Computed properties of Ba2SrAl2O6 (C2/m)

This crystal was modelled from Ba2SrB2O6 (C2/m; itself a constructed crystal) by replacing B by Al.

The geometry is from r2SCAN (our DFT code, 500 eV cutoff) under symmetry constraints. Single-point runs followed with the hybrid HSE06 (VASP). Values from PBEsol (our DFT code) follow a separate relaxation.

Computing times, on virtual CPUs of a shared AMD EPYC server
Method | k-points | One run
r2SCAN (our DFT code) | 7×7×5 | 1.7 min on 1 CPU
PBEsol (our DFT code) | 7×7×5 | 60 s on 1 CPU
r2SCAN (our DFT code, second run) | 7×7×5 | 75 s on 1 CPU
TASK (VASP) | 7×7×5 | not given
HSE06 (VASP) | 4×4×3 | not given
One run is the wall time to compute the 11-atom cell from scratch, at fixed geometry with those k-points, plus any analysis of its bands, orbitals and charges, which differs between methods.

A machine-learned potential finds that this structure, once disturbed, distorts and gains at least 176 meV per atom.

The crystal is monoclinic (C2/m). Its primitive cell in fractional coordinates:
a, b, c = 5.966, 5.966, 6.728 Å; α, β, γ = 112.91°, 112.91°, 60.98°
Al 0.4475 0.4475 0.2525
Al 0.5525 0.5525 0.7475
O 0.2644 0.2644 0.1117
O 0.7356 0.7356 0.8883
O 0.7851 0.3165 0.3116
O 0.2149 0.6835 0.6884
O 0.6835 0.2149 0.6884
O 0.3165 0.7851 0.3116
Sr 0 0 0
Ba 0.2037 0.2037 0.6666
Ba 0.7963 0.7963 0.3334

Ba has 5 O at 2.72 to 2.84 Å; Sr has 6 O at 2.47 to 2.50 Å; Al has 3 O at 1.68 to 1.71 Å.

Property | Method and value
Band gap (eV) | r2SCAN gives 3.34, HSE06 gives 4.24, PBEsol gives 2.70
Formation energy (eV/atom) | r2SCAN gives −2.947, PBEsol gives −2.747
Volume per atom (Å³) | r2SCAN gives 16.98, PBEsol gives 16.59
Harmonic-mean electron mass (m_e) | r2SCAN gives 0.445, PBEsol gives 0.412
Highest TO phonon at Γ (cm⁻¹) | r2SCAN gives 924, PBEsol gives 900

In r2SCAN the gap is nearly direct; the valence edge is mainly O p.

At 0 K, r2SCAN finds no imaginary vibration at the zone centre, though PBEsol finds it unstable against strain.